Relaxed point defects in C5TaTiSc4 (C2)

Each is one defect in a periodic cell, named by the atoms that it adds and removes. Nearby atoms may have rearranged, and its site needn't be the most stable one. Unless it was free, the lattice is the bulk crystal's, which may come from another functional.

O in place of one C atom (C29OSc24Ta6Ti6, net moment 5.8 μB), relaxed in r2SCAN:
66
Lattice="9.7719 0 5.5568 -3.497 -4.8835 -11.1602 -6.9941 0 -22.3205" pbc="T T T"
Ta -9.376 -4.858 -31.178
C -8.478 -4.82 -29.379
Sc -4.582 -4.876 -28.515
Sc -7.553 -4.881 -27.311
C -3.645 -4.815 -26.456
Ti -5.021 -3.049 -25.914
C -1.19 -3.376 -25.159
C -6.519 -1.636 -25.12
Ta -2.761 -4.852 -24.656
C -4.08 -3.355 -23.844
Sc -5.507 -1.728 -23.07
Sc -0.155 -3.179 -23.028
Sc -5.491 -4.868 -22.929
C -6.994 -3.265 -22.32
C -1.652 -1.654 -22.332
Sc -3.14 -3.176 -21.641
C -4.608 -4.843 -20.872
C -4.675 -1.6 -20.903
C 0.785 -3.353 -20.815
Ti -5.95 -3.062 -20.314
Sc -0.648 -1.738 -20.278
Ta -0.519 -4.86 -20.02
C -2.108 -3.412 -19.542
Ta -3.697 -4.86 -19.064
Ti 1.734 -3.062 -18.77
Sc -3.569 -1.738 -18.806
C -5.001 -3.353 -18.269
C 0.392 -4.843 -18.212
C 0.458 -1.6 -18.181
Sc -1.077 -3.176 -17.443
C -2.565 -1.654 -16.752
Sc 1.275 -4.868 -16.155
Sc -4.062 -3.179 -16.056
Sc 1.29 -1.728 -16.015
C -0.136 -3.355 -15.24
Sc -1.571 -1.733 -14.704
Ta -1.456 -4.852 -14.428
C 2.303 -1.636 -13.965
C -3.026 -3.376 -13.925
Ti 0.805 -3.049 -13.17
C -0.571 -4.815 -12.628
C -0.512 -1.6 -12.584
Sc -1.984 -3.178 -11.864
Sc 3.345 -1.722 -11.929
Sc 3.337 -4.881 -11.774
C 1.85 -3.225 -11.178
O -3.497 -1.662 -11.16
Sc 0.366 -4.876 -10.57
Sc 0.366 -1.718 -10.424
C 4.192 -1.602 -9.752
C 4.262 -4.82 -9.705
C -1.107 -3.326 -9.678
Ti 2.9 -3.052 -9.181
Sc -2.496 -1.742 -9.094
C 1.389 -1.659 -8.382
Ta 5.16 -4.858 -7.906
Sc 5.274 -1.742 -7.67
Ti -0.122 -3.052 -7.582
C 3.885 -3.326 -7.085
C -1.415 -1.602 -7.012
Sc 2.412 -1.718 -6.34
C 0.928 -3.225 -5.585
Sc 4.762 -3.178 -4.899
Sc -0.567 -1.722 -4.835
C 3.29 -1.6 -4.18
Sc 4.349 -1.733 -2.06
